Relaxed crystal structures

Mg2ZnSe2S (Cmc21), relaxed in r2SCAN+rVV10:
{"group": "Cmc2_1", "cell": {"a": 12.297, "b": 7.037, "c": 6.551}, "sites": [["Mg", "8b", 0.1598, 0.1742, 0], ["Zn", "4a", 0, 0.3486, 0.4808], ["Se", "8b", 0.1595, 0.1756, 0.6084], ["S", "4a", 0, 0.3471, 0.123]]}

Mg2ZnSe2S (Cc), relaxed in r2SCAN+rVV10:
{"group": "Cc", "cell": {"a": 7.034, "b": 12.216, "c": 6.981, "beta": 109.23}, "sites": [["Mg", "4a", 0.0139, 0.0838, -0.0001], ["Mg", "4a", 0, 0.2599, 0.5], ["Zn", "4a", -0.0025, 0.4247, -0.0117], ["Se", "4a", 0.3672, 0.415, 0.1131], ["Se", "4a", 0.3815, 0.2416, 0.6142], ["S", "4a", 0.3837, 0.0755, 0.1293]]}

Mg2HgZn2Se5 (Cm), relaxed in r2SCAN+rVV10:
{"group": "Cm", "cell": {"a": 13.795, "b": 4.127, "c": 10.122, "beta": 119.66}, "sites": [["Hg", "2a", 0, 0, 0], ["Zn", "2a", 0.2035, 0, 0.8069], ["Mg", "2a", 0.4017, 0, 0.5947], ["Mg", "2a", 0.6041, 0, 0.4117], ["Zn", "2a", 0.8033, 0, 0.1983], ["Se", "2a", 0.0078, 0, 0.743], ["Se", "2a", 0.2069, 0, 0.5672], ["Se", "2a", 0.3975, 0, 0.3374], ["Se", "2a", 0.6168, 0, 0.1684], ["Se", "2a", 0.7923, 0, 0.9494]]}

Mg2CdZn2Se5 (Imm2), relaxed in r2SCAN+rVV10:
{"group": "Imm2", "cell": {"a": 4.116, "b": 20.595, "c": 5.891}, "sites": [["Mg", "4d", 0, 0.2003, 0], ["Cd", "2a", 0, 0, 0.0048], ["Zn", "4d", 0, 0.4004, 0.0013], ["Se", "2b", 0, 0.5, 0.2265], ["Se", "4d", 0, 0.1029, 0.2705], ["Se", "4d", 0, 0.3035, 0.2442]]}

Mg2CdZn2Se5 (I-4m2), relaxed in r2SCAN+rVV10:
{"group": "I-4m2", "cell": {"a": 4.119, "c": 29.459}, "sites": [["Mg", "4e", 0, 0, 0.1986], ["Cd", "2a", 0, 0, 0], ["Zn", "4e", 0, 0, 0.399], ["Se", "2c", 0, 0.5, 0.25], ["Se", "4f", 0, 0.5, 0.0553], ["Se", "4f", 0, 0.5, 0.6472]]}
